Relaxed structures from a DFT study of Al on Ni's site at the 1/2⟨110⟩ edge dislocation in Ni (Fm-3m)

They can include metastable forms and reference structures, such as a clean host or a free molecule. Learned potentials proposed many of the starting structures, and made any amorphous part.

The defect in the dipole's cell (AlNi743, net moment 476.2 μB), relaxed in RPBE with the first 506 atoms held:
744
Lattice="39.1815 0 0 0.065 24.6281 2.177 0 0 8.7077" pbc="T T T"
Ni 5.108 1.244 0.644
Ni 7.734 1.296 0.631
Ni 10.379 1.299 0.629
Ni 13.014 1.258 0.639
Ni 28.683 6.847 0.636
Ni 23.668 6.92 0.636
Ni 26.174 6.865 0.636
Ni 31.193 6.863 0.636
Ni 33.701 6.915 0.635
Ni 21.172 7.009 0.636
Ni 36.202 7.001 0.634
Ni 18.698 7.128 0.649
Ni 38.684 7.111 0.64
Ni 20.858 0.911 0.698
Ni 18.248 1.038 0.679
Ni 39.068 1.021 0.682
Ni 2.495 1.144 0.663
Ni 15.633 1.165 0.658
Ni 1.95 7.242 0.672
Ni 16.267 7.271 0.694
Ni 4.35 7.377 0.751
Ni 13.881 7.39 0.792
Ni 6.726 7.414 0.866
Ni 9.112 7.386 0.933
Ni 11.504 7.396 0.901
Ni 17.029 3.124 1.344
Ni 3.725 3.226 1.322
Ni 14.4 3.247 1.309
Ni 6.372 3.305 1.284
Ni 9.052 3.316 1.261
Ni 11.738 3.307 1.273
Ni 22.227 2.881 1.39
Ni 19.637 2.994 1.37
Ni 37.691 2.981 1.375
Ni 1.107 3.103 1.352
Ni 24.971 8.947 1.364
Ni 27.45 8.913 1.356
Ni 29.931 8.911 1.356
Ni 32.411 8.943 1.363
Ni 22.498 9.021 1.375
Ni 34.887 9.013 1.372
Ni 20.04 9.131 1.393
Ni 37.35 9.117 1.386
Ni 0.614 9.246 1.412
Ni 17.6 9.268 1.424
Ni 20.211 15.354 1.45
Ni 3.046 9.382 1.454
Ni 15.171 9.404 1.471
Ni 5.475 9.473 1.51
Ni 12.743 9.474 1.529
Ni 0.458 15.472 1.48
Ni 17.768 15.489 1.479
Ni 2.919 15.581 1.495
Ni 15.308 15.595 1.495
Ni 5.393 15.655 1.505
Ni 7.874 15.692 1.512
Ni 10.355 15.694 1.513
Ni 12.835 15.663 1.506
Ni 7.901 9.487 1.557
Ni 10.321 9.48 1.565
Ni 7.706 5.32 1.839
Ni 10.4 5.315 1.826
Ni 4.979 5.29 1.928
Ni 13.115 5.297 1.888
Ni 18.449 5.08 2.047
Ni 2.304 5.186 2.016
Ni 15.824 5.208 1.991
Ni 26.131 4.813 2.101
Ni 28.675 4.793 2.104
Ni 31.219 4.811 2.102
Ni 23.583 4.872 2.093
Ni 33.765 4.868 2.095
Ni 21.026 4.964 2.076
Ni 36.318 4.956 2.081
Ni 38.884 5.065 2.058
Ni 23.775 11.042 2.103
Ni 21.322 11.14 2.126
Ni 36.073 11.129 2.122
Ni 38.519 11.255 2.146
Ni 6.521 23.87 2.143
Ni 9.123 23.899 2.14
Ni 11.729 23.88 2.143
Ni 18.88 11.273 2.152
Ni 1.777 11.389 2.175
Ni 16.441 11.41 2.183
Ni 4.22 11.498 2.208
Ni 13.998 11.509 2.219
Ni 6.668 11.551 2.242
Ni 19.109 17.493 2.223
Ni 1.602 17.592 2.234
Ni 16.632 17.608 2.233
Ni 4.101 17.68 2.233
Ni 6.608 17.737 2.232
Ni 11.627 17.743 2.233
Ni 14.134 17.693 2.233
Ni 9.118 17.758 2.233
Ni 19.539 23.582 2.188
Ni 1.325 23.69 2.171
Ni 16.931 23.709 2.169
Ni 3.924 23.797 2.155
Ni 14.329 23.814 2.152
Ni 9.111 11.559 2.261
Ni 11.552 11.55 2.251
Ni 1.19 1.083 2.85
Ni 16.941 1.103 2.846
Ni 3.801 1.199 2.83
Ni 14.324 1.217 2.825
Ni 6.419 1.277 2.813
Ni 9.055 1.302 2.806
Ni 11.7 1.285 2.81
Ni 29.938 6.85 2.813
Ni 24.92 6.888 2.813
Ni 27.428 6.852 2.813
Ni 32.447 6.885 2.813
Ni 22.418 6.961 2.812
Ni 34.953 6.954 2.812
Ni 19.931 7.065 2.817
Ni 37.446 7.053 2.812
Ni 0.732 7.174 2.829
Ni 17.476 7.196 2.843
Ni 19.554 0.973 2.865
Ni 3.156 7.313 2.882
Ni 15.07 7.342 2.914
Ni 20.15 13.279 2.883
Ni 0.512 13.399 2.909
Ni 17.709 13.417 2.911
Ni 2.961 13.516 2.931
Ni 15.26 13.531 2.935
Ni 5.305 19.762 2.947
Ni 7.85 19.805 2.942
Ni 10.393 19.809 2.942
Ni 12.938 19.773 2.947
Ni 5.539 7.412 2.986
Ni 12.693 7.405 3.028
Ni 5.42 13.593 2.951
Ni 7.882 13.627 2.967
Ni 10.342 13.628 2.97
Ni 12.802 13.6 2.956
Ni 18.051 19.599 2.978
Ni 2.755 19.685 2.958
Ni 15.489 19.701 2.958
Ni 7.917 7.398 3.088
Ni 10.31 7.385 3.107
Ni 7.709 3.316 3.446
Ni 10.396 3.313 3.439
Ni 38.988 3.041 3.541
Ni 18.335 3.058 3.535
Ni 2.413 3.166 3.515
Ni 15.718 3.189 3.505
Ni 5.044 3.275 3.48
Ni 13.074 3.287 3.467
Ni 26.21 8.926 3.536
Ni 28.69 8.908 3.532
Ni 31.171 8.923 3.536
Ni 23.733 8.979 3.546
Ni 33.65 8.973 3.544
Ni 23.518 2.835 3.574
Ni 20.934 2.935 3.558
Ni 36.397 2.925 3.561
Ni 21.267 9.072 3.56
Ni 36.121 9.061 3.555
Ni 18.818 9.197 3.583
Ni 38.576 9.179 3.574
Ni 1.832 9.315 3.608
Ni 16.385 9.34 3.623
Ni 18.992 15.424 3.644
Ni 3.975 21.765 3.647
Ni 6.55 21.832 3.638
Ni 11.697 21.841 3.638
Ni 14.274 21.78 3.647
Ni 9.123 21.859 3.636
Ni 4.26 9.437 3.658
Ni 13.957 9.45 3.677
Ni 6.689 9.487 3.714
Ni 9.111 9.482 3.743
Ni 11.531 9.481 3.729
Ni 1.686 15.53 3.666
Ni 16.54 15.546 3.665
Ni 4.155 15.623 3.677
Ni 14.072 15.634 3.678
Ni 6.633 15.678 3.686
Ni 9.115 15.697 3.69
Ni 11.595 15.683 3.687
Ni 19.453 21.563 3.685
Ni 1.394 21.666 3.663
Ni 16.857 21.684 3.663
Ni 9.055 5.318 4.001
Ni 11.751 5.312 4.023
Ni 6.346 5.315 4.052
Ni 14.48 5.262 4.12
Ni 19.742 5.019 4.241
Ni 37.598 5.008 4.248
Ni 0.997 5.125 4.218
Ni 17.145 5.144 4.201
Ni 3.63 5.245 4.156
Ni 24.858 4.838 4.275
Ni 27.404 4.798 4.28
Ni 29.947 4.797 4.28
Ni 32.491 4.835 4.277
Ni 22.306 4.915 4.263
Ni 35.04 4.909 4.266
Ni 22.548 11.086 4.291
Ni 20.1 11.204 4.315
Ni 37.297 11.19 4.31
Ni 0.557 11.322 4.337
Ni 17.661 11.343 4.344
Ni 2.625 23.747 4.339
Ni 5.222 23.839 4.325
Ni 15.63 23.765 4.337
Ni 7.821 23.89 4.318
Ni 10.426 23.895 4.318
Ni 13.029 23.852 4.323
Ni 2.998 11.449 4.368
Ni 5.444 11.532 4.402
Ni 12.774 11.536 4.413
Ni 15.22 11.467 4.377
Ni 7.89 11.559 4.431
Ni 10.331 11.557 4.436
Ni 2.849 17.64 4.411
Ni 17.874 17.554 4.407
Ni 5.354 17.713 4.409
Ni 12.881 17.723 4.41
Ni 15.385 17.654 4.41
Ni 7.863 17.752 4.409
Ni 10.373 17.755 4.41
Ni 20.846 23.517 4.375
Ni 18.234 23.647 4.355
Ni 39.206 23.63 4.357
Ni 18.248 1.038 5.032
Ni 39.068 1.021 5.036
Ni 2.495 1.144 5.017
Ni 5.109 1.244 4.998
Ni 15.633 1.165 5.012
Ni 7.734 1.296 4.985
Ni 10.379 1.299 4.983
Ni 13.014 1.258 4.993
Ni 28.683 6.847 4.99
Ni 23.668 6.92 4.989
Ni 26.174 6.865 4.99
Ni 31.193 6.863 4.99
Ni 33.701 6.915 4.989
Ni 21.172 7.009 4.99
Ni 36.202 7.001 4.988
Ni 18.698 7.128 5.003
Ni 38.684 7.111 4.994
Ni 1.95 7.242 5.026
Ni 16.267 7.271 5.048
Ni 21.369 13.211 5.044
Ni 20.858 0.911 5.052
Ni 4.35 7.376 5.105
Ni 13.881 7.39 5.146
Ni 18.93 13.349 5.075
Ni 38.473 13.333 5.073
Ni 1.735 13.461 5.097
Ni 16.486 13.479 5.1
Ni 4.189 13.56 5.118
Ni 6.651 13.615 5.137
Ni 9.112 13.63 5.148
Ni 11.572 13.618 5.142
Ni 14.032 13.571 5.123
Ni 1.477 19.636 5.143
Ni 4.031 19.727 5.128
Ni 14.212 19.741 5.128
Ni 16.768 19.653 5.144
Ni 6.578 19.788 5.12
Ni 9.122 19.812 5.119
Ni 11.665 19.796 5.121
Ni 6.726 7.414 5.22
Ni 19.341 19.54 5.171
Ni 9.112 7.386 5.287
Ni 11.504 7.395 5.255
Ni 6.372 3.305 5.638
Ni 9.051 3.316 5.615
Ni 11.738 3.307 5.626
Ni 22.227 2.881 5.744
Ni 19.637 2.994 5.724
Ni 37.691 2.981 5.728
Ni 1.107 3.103 5.706
Ni 17.029 3.124 5.698
Ni 3.725 3.226 5.675
Ni 14.4 3.247 5.663
Ni 24.971 8.947 5.717
Ni 27.45 8.913 5.71
Ni 29.931 8.911 5.71
Ni 32.411 8.943 5.716
Ni 22.498 9.021 5.729
Ni 34.887 9.013 5.726
Ni 20.04 9.131 5.746
Ni 37.35 9.117 5.739
Ni 0.614 9.246 5.765
Ni 17.6 9.268 5.778
Ni 3.046 9.382 5.808
Ni 15.171 9.404 5.825
Ni 20.211 15.354 5.804
Ni 0.458 15.472 5.834
Ni 17.768 15.489 5.833
Ni 2.919 15.581 5.849
Ni 15.308 15.595 5.849
Ni 18.153 21.625 5.85
Ni 2.686 21.719 5.832
Ni 15.564 21.736 5.831
Ni 5.263 21.803 5.819
Ni 12.985 21.815 5.818
Ni 7.837 21.851 5.813
Ni 10.41 21.855 5.814
Ni 5.475 9.473 5.864
Ni 7.901 9.487 5.911
Ni 10.321 9.48 5.919
Ni 12.743 9.474 5.883
Ni 5.393 15.655 5.858
Ni 7.874 15.692 5.866
Ni 10.355 15.694 5.867
Ni 12.835 15.663 5.86
Ni 7.706 5.32 6.193
Ni 10.4 5.315 6.18
Ni 13.115 5.297 6.241
Ni 15.824 5.208 6.345
Ni 4.98 5.29 6.282
Ni 23.583 4.872 6.447
Ni 33.765 4.868 6.449
Ni 21.026 4.964 6.43
Ni 36.318 4.956 6.435
Ni 18.449 5.08 6.401
Ni 38.884 5.065 6.412
Ni 2.304 5.186 6.37
Ni 26.131 4.813 6.455
Ni 28.675 4.793 6.458
Ni 31.219 4.811 6.456
Ni 23.775 11.042 6.457
Ni 21.322 11.14 6.479
Ni 36.073 11.129 6.476
Ni 18.88 11.273 6.506
Ni 38.519 11.255 6.5
Ni 1.777 11.389 6.529
Ni 16.441 11.41 6.537
Ni 19.539 23.582 6.542
Ni 1.325 23.69 6.525
Ni 16.931 23.709 6.523
Ni 3.924 23.797 6.508
Ni 14.329 23.814 6.506
Ni 6.521 23.87 6.497
Ni 9.123 23.899 6.494
Ni 11.729 23.88 6.496
Ni 4.22 11.498 6.562
Ni 13.998 11.509 6.572
Ni 6.668 11.551 6.596
Ni 9.111 11.559 6.614
Ni 11.552 11.55 6.605
Ni 19.109 17.493 6.577
Ni 1.602 17.592 6.588
Ni 16.632 17.608 6.587
Ni 4.101 17.68 6.587
Ni 6.608 17.737 6.586
Ni 11.627 17.743 6.587
Ni 14.134 17.693 6.587
Ni 9.118 17.758 6.587
Ni 19.554 0.973 7.219
Ni 1.19 1.083 7.204
Ni 16.941 1.103 7.2
Ni 3.801 1.199 7.184
Ni 14.324 1.217 7.179
Ni 6.419 1.277 7.167
Ni 9.056 1.302 7.16
Ni 11.699 1.285 7.164
Ni 29.938 6.85 7.167
Ni 24.92 6.888 7.167
Ni 27.428 6.852 7.167
Ni 32.447 6.885 7.167
Ni 22.418 6.961 7.166
Ni 34.953 6.954 7.166
Ni 19.931 7.065 7.171
Ni 37.446 7.053 7.167
Ni 0.732 7.174 7.183
Ni 17.476 7.196 7.197
Ni 3.156 7.313 7.236
Ni 20.15 13.279 7.237
Ni 15.07 7.342 7.268
Ni 5.539 7.412 7.34
Ni 0.512 13.399 7.263
Ni 17.709 13.417 7.265
Ni 2.961 13.516 7.285
Ni 15.26 13.531 7.289
Ni 5.42 13.593 7.305
Ni 7.882 13.627 7.321
Ni 10.342 13.628 7.324
Ni 12.802 13.6 7.31
Ni 18.051 19.599 7.332
Ni 2.755 19.685 7.312
Ni 15.489 19.701 7.312
Ni 5.305 19.762 7.3
Ni 7.85 19.805 7.296
Ni 10.393 19.809 7.296
Ni 12.938 19.773 7.301
Ni 7.917 7.398 7.442
Ni 12.694 7.405 7.382
Ni 10.31 7.385 7.461
Ni 5.044 3.275 7.834
Ni 7.709 3.316 7.8
Ni 10.396 3.314 7.793
Ni 13.074 3.287 7.821
Ni 23.518 2.835 7.928
Ni 20.934 2.935 7.912
Ni 36.397 2.925 7.915
Ni 38.988 3.041 7.895
Ni 18.335 3.058 7.889
Ni 2.413 3.167 7.869
Ni 15.718 3.19 7.859
Ni 26.21 8.926 7.89
Ni 28.69 8.908 7.886
Ni 31.171 8.923 7.89
Ni 23.733 8.979 7.9
Ni 33.65 8.973 7.898
Ni 21.267 9.072 7.914
Ni 36.121 9.061 7.909
Ni 18.818 9.197 7.937
Ni 38.576 9.179 7.928
Ni 1.832 9.315 7.962
Ni 16.385 9.34 7.977
Ni 4.26 9.437 8.012
Ni 13.957 9.45 8.031
Ni 18.992 15.424 7.998
Ni 1.686 15.53 8.02
Ni 16.54 15.546 8.019
Ni 4.155 15.623 8.031
Ni 14.072 15.634 8.032
Ni 6.633 15.678 8.04
Ni 9.115 15.697 8.045
Ni 11.595 15.683 8.042
Ni 19.453 21.563 8.038
Ni 1.394 21.666 8.017
Ni 16.857 21.684 8.016
Ni 3.975 21.765 8.001
Ni 6.55 21.832 7.992
Ni 11.697 21.841 7.992
Ni 14.274 21.78 8.001
Ni 9.123 21.859 7.99
Ni 6.689 9.487 8.068
Ni 9.111 9.482 8.098
Ni 11.531 9.481 8.083
Ni 6.346 5.315 8.406
Ni 9.054 5.318 8.355
Ni 11.751 5.312 8.377
Ni 3.63 5.245 8.51
Ni 14.48 5.262 8.474
Ni 24.858 4.838 8.629
Ni 27.404 4.798 8.634
Ni 29.947 4.797 8.635
Ni 32.491 4.835 8.631
Ni 22.306 4.915 8.617
Ni 35.04 4.909 8.62
Ni 19.742 5.019 8.595
Ni 37.598 5.008 8.602
Ni 0.997 5.125 8.572
Ni 17.145 5.144 8.556
Ni 22.548 11.086 8.645
Ni 20.1 11.204 8.669
Ni 37.297 11.19 8.664
Ni 0.557 11.322 8.691
Ni 17.661 11.343 8.698
Ni 2.998 11.449 8.722
Ni 15.22 11.467 8.731
Ni 20.846 23.517 8.729
Ni 18.234 23.647 8.709
Ni 39.206 23.63 8.711
Ni 2.625 23.747 8.694
Ni 5.222 23.839 8.679
Ni 15.63 23.765 8.691
Ni 7.821 23.89 8.672
Ni 10.426 23.895 8.672
Ni 13.029 23.852 8.677
Ni 5.444 11.532 8.757
Ni 12.774 11.536 8.767
Ni 7.89 11.559 8.785
Ni 10.331 11.557 8.79
Ni 2.85 17.64 8.765
Ni 17.874 17.554 8.761
Ni 5.354 17.713 8.763
Ni 12.881 17.723 8.764
Ni 15.385 17.654 8.764
Ni 7.863 17.752 8.763
Ni 10.373 17.755 8.764
Ni 21.369 13.211 9.398
Ni 18.93 13.349 9.429
Ni 38.473 13.333 9.427
Ni 1.735 13.461 9.452
Ni 16.486 13.479 9.454
Ni 4.189 13.56 9.472
Ni 6.651 13.615 9.491
Ni 9.112 13.63 9.502
Ni 11.572 13.618 9.496
Ni 14.032 13.571 9.477
Ni 19.341 19.54 9.525
Ni 1.477 19.636 9.497
Ni 4.031 19.727 9.482
Ni 14.212 19.741 9.482
Ni 16.768 19.653 9.498
Ni 6.578 19.788 9.475
Ni 9.121 19.812 9.473
Ni 11.665 19.796 9.475
Ni 18.153 21.625 10.204
Ni 2.686 21.719 10.186
Ni 15.564 21.736 10.185
Ni 5.263 21.803 10.173
Ni 12.985 21.815 10.173
Ni 7.837 21.851 10.168
Ni 10.41 21.855 10.168
Ni 26.06 0.732 0.724
Ni 28.666 0.705 0.725
Ni 31.268 0.729 0.723
Ni 23.459 0.803 0.714
Ni 33.867 0.798 0.714
Ni 36.465 0.901 0.699
Ni 25.067 15.133 1.348
Ni 24.807 2.797 1.402
Ni 27.382 2.752 1.408
Ni 29.956 2.75 1.408
Ni 32.529 2.794 1.403
Ni 35.105 2.874 1.392
Ni 32.336 15.118 1.355
Ni 22.639 15.216 1.405
Ni 34.764 15.209 1.41
Ni 37.195 15.343 1.453
Ni 28.695 17.214 1.941
Ni 26.311 17.2 1.983
Ni 31.096 17.176 2.005
Ni 26.234 10.989 2.083
Ni 28.695 10.973 2.075
Ni 31.156 10.984 2.084
Ni 33.618 11.034 2.102
Ni 23.936 17.223 2.095
Ni 33.467 17.214 2.111
Ni 35.861 17.347 2.192
Ni 21.546 17.353 2.184
Ni 38.304 17.478 2.226
Ni 27.395 23.316 2.238
Ni 30.052 23.305 2.233
Ni 24.769 23.357 2.226
Ni 32.688 23.36 2.226
Ni 35.297 23.449 2.206
Ni 22.153 23.456 2.208
Ni 37.904 23.57 2.189
Ni 27.477 13.046 2.79
Ni 29.918 13.041 2.79
Ni 25.033 13.073 2.815
Ni 32.365 13.063 2.818
Ni 27.363 0.711 2.902
Ni 29.968 0.709 2.901
Ni 24.759 0.762 2.898
Ni 32.567 0.757 2.896
Ni 35.165 0.846 2.884
Ni 22.159 0.853 2.884
Ni 37.766 0.96 2.868
Ni 34.812 13.142 2.851
Ni 22.588 13.151 2.85
Ni 37.252 13.266 2.882
Ni 20.64 19.477 3.014
Ni 36.799 19.466 3.008
Ni 0.197 19.582 2.976
Ni 34.162 19.348 3.071
Ni 23.289 19.355 3.088
Ni 26.016 19.293 3.188
Ni 28.713 19.287 3.235
Ni 31.441 19.282 3.189
Ni 26.281 15.122 3.5
Ni 28.701 15.118 3.482
Ni 31.12 15.105 3.51
Ni 28.669 2.745 3.585
Ni 26.095 2.769 3.583
Ni 31.242 2.767 3.583
Ni 33.816 2.83 3.575
Ni 23.854 15.164 3.554
Ni 33.549 15.155 3.561
Ni 21.426 15.283 3.607
Ni 35.978 15.275 3.611
Ni 38.415 15.409 3.646
Ni 24.705 21.326 3.749
Ni 32.748 21.321 3.74
Ni 22.066 21.432 3.713
Ni 35.378 21.425 3.709
Ni 37.986 21.549 3.684
Ni 27.375 21.292 3.776
Ni 30.073 21.284 3.771
Ni 27.504 17.214 4.125
Ni 29.898 17.206 4.13
Ni 25.125 17.199 4.213
Ni 32.276 17.183 4.228
Ni 25.004 11.01 4.269
Ni 27.464 10.978 4.254
Ni 29.925 10.975 4.255
Ni 32.387 11.004 4.27
Ni 34.847 11.077 4.289
Ni 22.747 17.28 4.323
Ni 34.656 17.277 4.335
Ni 20.334 17.426 4.386
Ni 37.076 17.415 4.391
Ni 0.358 17.537 4.409
Ni 26.083 23.326 4.411
Ni 28.727 23.299 4.408
Ni 31.37 23.319 4.403
Ni 23.461 23.4 4.395
Ni 33.99 23.396 4.394
Ni 36.6 23.508 4.374
Ni 28.698 13.043 4.963
Ni 31.141 13.047 4.98
Ni 23.81 13.104 5.01
Ni 26.256 13.055 4.976
Ni 33.589 13.096 5.012
Ni 36.032 13.201 5.044
Ni 26.061 0.73 5.077
Ni 28.666 0.705 5.079
Ni 31.268 0.728 5.077
Ni 23.459 0.803 5.069
Ni 33.865 0.797 5.067
Ni 36.464 0.901 5.053
Ni 21.955 19.413 5.221
Ni 35.492 19.406 5.21
Ni 38.092 19.526 5.167
Ni 24.648 19.314 5.319
Ni 32.828 19.304 5.296
Ni 27.354 19.288 5.392
Ni 30.072 19.28 5.39
Ni 35.106 2.875 5.745
Ni 25.067 15.134 5.702
Ni 27.49 15.12 5.662
Ni 29.909 15.113 5.667
Ni 32.335 15.122 5.71
Ni 24.807 2.797 5.756
Ni 27.383 2.752 5.761
Ni 29.956 2.751 5.762
Ni 32.529 2.794 5.757
Ni 22.639 15.216 5.759
Ni 34.764 15.21 5.765
Ni 37.195 15.343 5.807
Ni 0.101 21.609 5.85
Ni 26.036 21.303 5.945
Ni 31.416 21.288 5.931
Ni 23.381 21.372 5.907
Ni 34.067 21.369 5.903
Ni 20.757 21.497 5.875
Ni 36.684 21.488 5.873
Ni 28.725 21.282 5.953
Ni 26.312 17.201 6.338
Ni 28.7 17.216 6.287
Ni 31.088 17.184 6.343
Ni 26.234 10.99 6.437
Ni 28.694 10.972 6.429
Ni 31.156 10.984 6.438
Ni 23.937 17.223 6.448
Ni 33.618 11.034 6.456
Ni 33.462 17.216 6.466
Ni 35.859 17.347 6.546
Ni 21.547 17.353 6.538
Ni 37.904 23.569 6.542
Ni 38.303 17.478 6.58
Ni 27.407 23.306 6.589
Ni 30.052 23.308 6.579
Ni 32.678 23.35 6.577
Ni 24.771 23.357 6.581
Ni 35.295 23.449 6.561
Ni 22.153 23.456 6.562
Ni 27.477 13.045 7.143
Ni 29.919 13.04 7.145
Ni 32.568 0.759 7.249
Ni 35.164 0.846 7.237
Ni 22.159 0.853 7.237
Ni 37.765 0.96 7.221
Ni 25.033 13.073 7.169
Ni 32.366 13.063 7.172
Ni 34.812 13.143 7.205
Ni 22.588 13.151 7.204
Ni 37.252 13.266 7.236
Ni 27.363 0.712 7.255
Ni 29.968 0.709 7.255
Ni 24.76 0.761 7.251
Ni 0.198 19.582 7.33
Ni 34.163 19.349 7.425
Ni 23.289 19.355 7.44
Ni 20.639 19.477 7.368
Ni 36.799 19.466 7.361
Ni 26.015 19.294 7.544
Ni 31.454 19.279 7.516
Ni 28.711 19.283 7.568
Ni 28.698 15.111 7.835
Ni 28.669 2.745 7.939
Ni 26.095 2.77 7.936
Ni 31.242 2.767 7.937
Ni 33.817 2.831 7.929
Ni 26.279 15.123 7.854
Ni 31.123 15.107 7.861
Ni 23.853 15.164 7.908
Ni 33.55 15.157 7.915
Ni 21.426 15.283 7.96
Ni 35.978 15.275 7.965
Ni 38.415 15.409 8
Ni 37.986 21.549 8.037
Ni 24.704 21.326 8.104
Ni 27.383 21.291 8.133
Ni 30.074 21.288 8.116
Ni 32.742 21.32 8.097
Ni 22.066 21.432 8.067
Ni 35.378 21.425 8.064
Ni 27.508 17.211 8.479
Ni 29.897 17.201 8.469
Ni 25.004 11.01 8.623
Ni 27.464 10.977 8.608
Ni 29.925 10.975 8.609
Ni 32.387 11.003 8.624
Ni 34.847 11.077 8.643
Ni 25.126 17.199 8.567
Ni 32.272 17.183 8.586
Ni 22.747 17.281 8.677
Ni 34.654 17.279 8.689
Ni 20.334 17.426 8.74
Ni 37.076 17.415 8.744
Ni 23.461 23.4 8.749
Ni 33.987 23.395 8.746
Ni 36.6 23.508 8.728
Ni 0.359 17.537 8.763
Ni 26.086 23.325 8.763
Ni 28.731 23.3 8.766
Ni 31.367 23.32 8.761
Ni 28.698 13.041 9.318
Ni 31.141 13.047 9.333
Ni 26.256 13.054 9.33
Ni 23.81 13.104 9.363
Ni 33.59 13.094 9.365
Ni 36.033 13.201 9.398
Ni 38.094 19.525 9.52
Ni 32.829 19.304 9.649
Ni 21.954 19.413 9.575
Ni 35.499 19.406 9.563
Ni 24.639 19.314 9.671
Ni 27.354 19.288 9.742
Al 30.079 19.274 9.741
Ni 27.491 15.118 10.014
Ni 29.91 15.116 10.018
Ni 20.756 21.497 10.229
Ni 36.686 21.488 10.227
Ni 0.102 21.61 10.204
Ni 26.036 21.301 10.296
Ni 28.719 21.293 10.312
Ni 31.423 21.299 10.293
Ni 23.38 21.373 10.262
Ni 34.067 21.368 10.255
